Relaxed point defects in MgIn2N2 (R-3m)

Each is one defect in a periodic cell, named by the atoms that it adds and removes. Nearby atoms may have rearranged, and its site needn't be the most stable one. Unless it was free, the lattice is the bulk crystal's, which may come from another functional.

One interstitial Na atom (In24Mg12N24Na, charge +1), relaxed in r2SCAN:
61
Lattice="-4.9581 8.5877 0 -6.6108 1.9084 -7.6938 -8.2635 0.9542 7.6938" pbc="T T T"
Mg -8.267 4.771 -7.684
Mg -9.919 7.643 -7.688
N -8.241 2.861 -6.439
N -11.565 8.618 -6.437
N -9.922 5.726 -6.219
In -9.928 3.644 -5.315
In -6.615 3.822 -5.252
In -11.727 6.762 -5.317
In -8.108 6.778 -5.327
In -13.219 9.549 -5.275
In -9.92 9.549 -5.253
Na -9.911 5.722 -3.792
In -6.614 3.813 -2.45
In -13.216 9.542 -2.459
In -9.919 9.539 -2.453
In -9.925 3.626 -2.355
In -11.736 6.761 -2.353
In -8.088 6.778 -2.392
N -8.283 4.786 -1.359
N -9.909 7.608 -1.36
N -6.619 1.901 -1.303
N -3.314 1.9 -1.286
N -11.557 4.772 -1.336
N -4.969 4.766 -1.282
N -6.536 7.675 -1.256
N -13.294 7.672 -1.246
N -14.872 10.408 -1.246
Mg -9.924 5.724 -0.066
Mg -8.243 2.847 0.026
Mg -14.866 2.874 -0.006
Mg -11.601 2.852 0.025
Mg -4.97 2.856 -0.008
Mg -13.256 5.712 0.026
Mg -6.617 5.725 -0.023
Mg -14.844 8.606 -0.021
Mg -11.576 8.622 0.027
Mg -8.269 8.585 -0.023
N -4.991 0.93 1.256
N -13.232 3.822 1.29
N -9.927 3.83 1.264
N -6.658 3.813 1.257
N -14.835 6.675 1.272
N -11.57 6.678 1.265
N -8.257 6.691 1.269
N -16.521 9.592 1.27
N -13.218 9.553 1.318
In -9.905 1.945 2.44
In -6.608 1.916 2.446
In -11.579 4.774 2.425
In -8.306 4.786 2.426
In -13.191 7.637 2.442
In -9.931 7.601 2.425
In -6.604 1.913 5.243
In -9.894 1.946 5.255
In -11.592 4.76 5.25
In -8.308 4.778 5.258
In -13.178 7.634 5.256
In -9.932 7.592 5.258
N -8.245 2.876 6.394
N -9.958 5.701 6.432
N -11.548 8.595 6.393
